Relaxed structures: R3m ZrCl2(0001) on Fd-3m Si(111)

4 cells of ZrCl2(0001) on 3 of Si(111), with [11-20] along [1-21]; the film is strained by −1.9% and −1.9% in the plane and +1.2% along its normal. The learned potential PET-MAD placed the film on the substrate, for up to three pairs of terminations. DFT then relaxed up to 6 Å on each side of the interface, with the rest of the substrate held and the rest of the film rigid, and the same atoms of each slab alone.

The interface (32 Cl, 3 H, 48 Si and 16 Zr atoms), relaxed in r2SCAN+rVV10:
99
Lattice="0 6.6516 0 -5.7604 -3.3258 0 0 0 64" pbc="T T F"
H -3.829 0.006 6.809
H -5.749 3.332 6.809
H -1.909 3.332 6.809
Si -3.832 0.004 8.303
Si -5.752 3.33 8.303
Si -1.911 3.33 8.303
Si -5.753 1.111 9.059
Si -1.913 1.111 9.059
Si -3.833 4.437 9.059
Si -5.751 1.112 11.408
Si -1.911 1.112 11.408
Si -3.831 4.438 11.408
Si -5.751 -1.106 12.188
Si -3.831 2.22 12.188
Si -1.911 5.546 12.188
Si -1.92 -1.109 14.535
Si -3.84 2.217 14.535
Si 0 2.217 14.535
Si -3.84 0 15.319
Si 0 0 15.319
Si -1.92 3.326 15.319
Si -3.84 0 17.67
Si 0 0 17.67
Si -1.92 3.326 17.67
Si -3.84 -2.217 18.454
Si -1.92 1.109 18.454
Si 0 4.434 18.454
Si -3.84 -2.217 20.806
Si -1.92 1.109 20.806
Si 0 4.434 20.806
Si -1.92 -1.109 21.59
Si -3.84 2.217 21.59
Si 0 2.217 21.59
Si -1.92 -1.109 23.941
Si -3.84 2.217 23.941
Si 0 2.217 23.941
Si -3.84 0 24.725
Si 0 0 24.725
Si -1.92 3.326 24.725
Si -3.844 -0.003 27.084
Si -0.006 -0.002 27.085
Si -1.927 3.326 27.084
Si -3.848 -2.216 27.872
Si -1.922 1.108 27.862
Si -0.006 4.428 27.859
Si -2.025 1.126 30.242
Si -5.691 1.157 30.239
Si -3.829 4.318 30.257
Si -0.009 2.2 30.568
Si -1.925 5.527 30.765
Si -3.851 2.195 31.235
Cl -2.93 0.405 34.142
Cl -0.054 2.076 34.12
Cl -2.925 3.753 34.148
Cl -0.065 5.404 34.144
Zr -4.853 0.418 35.871
Zr -1.978 2.077 35.87
Zr -4.852 3.736 35.871
Zr -1.973 5.404 35.889
Cl -2.937 0.419 37.619
Cl -0.054 2.077 37.608
Cl -2.936 3.737 37.619
Cl -0.049 5.403 37.62
Cl -3.895 -1.254 40.669
Cl -1.015 0.408 40.669
Cl -3.895 2.071 40.669
Cl -1.015 3.734 40.669
Zr -2.935 0.408 42.41
Zr -0.055 2.071 42.41
Zr -2.935 3.734 42.41
Zr -0.055 5.396 42.41
Cl -3.895 -1.256 44.148
Cl -1.015 0.407 44.148
Cl -3.895 2.07 44.148
Cl -1.015 3.733 44.148
Cl -4.856 0.408 47.224
Cl -1.975 2.071 47.224
Cl -4.856 3.734 47.224
Cl -1.975 5.397 47.224
Zr -3.895 -1.255 48.964
Zr -1.015 0.408 48.964
Zr -3.895 2.071 48.964
Zr -1.015 3.733 48.964
Cl -4.856 0.407 50.703
Cl -1.975 2.07 50.703
Cl -4.856 3.733 50.703
Cl -1.975 5.396 50.703
Cl -2.934 0.404 53.718
Cl -0.053 2.067 53.718
Cl -2.934 3.73 53.718
Cl -0.053 5.393 53.718
Zr -4.854 0.404 55.457
Zr -1.974 2.067 55.457
Zr -4.854 3.73 55.457
Zr -1.974 5.393 55.457
Cl -2.934 0.402 57.199
Cl -0.053 2.065 57.199
Cl -2.934 3.728 57.199
Cl -0.053 5.391 57.199

The strained slab of R3m ZrCl2(0001) alone (32 Cl and 16 Zr atoms), relaxed in r2SCAN+rVV10:
48
Lattice="0 6.6516 0 -5.7604 -3.3258 0 0 0 38.4" pbc="T T F"
Cl -2.941 0.387 7.687
Cl -0.062 2.049 7.687
Cl -2.943 3.713 7.688
Cl -0.061 5.374 7.689
Zr -4.863 0.388 9.43
Zr -1.982 2.052 9.431
Zr -4.863 3.716 9.431
Zr -1.983 5.378 9.431
Cl -2.944 0.388 11.174
Cl -0.063 2.051 11.174
Cl -2.944 3.714 11.174
Cl -0.064 5.376 11.174
Cl -3.896 -1.279 14.184
Cl -1.016 0.384 14.184
Cl -3.896 2.047 14.184
Cl -1.016 3.71 14.184
Zr -2.936 0.383 15.924
Zr -0.056 2.046 15.924
Zr -2.936 3.709 15.924
Zr -0.056 5.372 15.924
Cl -3.896 -1.28 17.663
Cl -1.016 0.383 17.663
Cl -3.896 2.046 17.663
Cl -1.016 3.709 17.663
Cl -4.856 0.384 20.738
Cl -1.976 2.047 20.738
Cl -4.856 3.71 20.738
Cl -1.976 5.373 20.738
Zr -3.896 -1.28 22.479
Zr -1.016 0.383 22.479
Zr -3.896 2.046 22.479
Zr -1.016 3.709 22.479
Cl -4.856 0.383 24.217
Cl -1.976 2.046 24.217
Cl -4.856 3.708 24.217
Cl -1.976 5.371 24.217
Cl -2.934 0.38 27.232
Cl -0.054 2.043 27.232
Cl -2.934 3.706 27.232
Cl -0.054 5.369 27.232
Zr -4.855 0.38 28.971
Zr -1.975 2.042 28.971
Zr -4.855 3.705 28.971
Zr -1.975 5.368 28.971
Cl -2.934 0.378 30.713
Cl -0.054 2.041 30.713
Cl -2.934 3.703 30.713
Cl -0.054 5.366 30.713
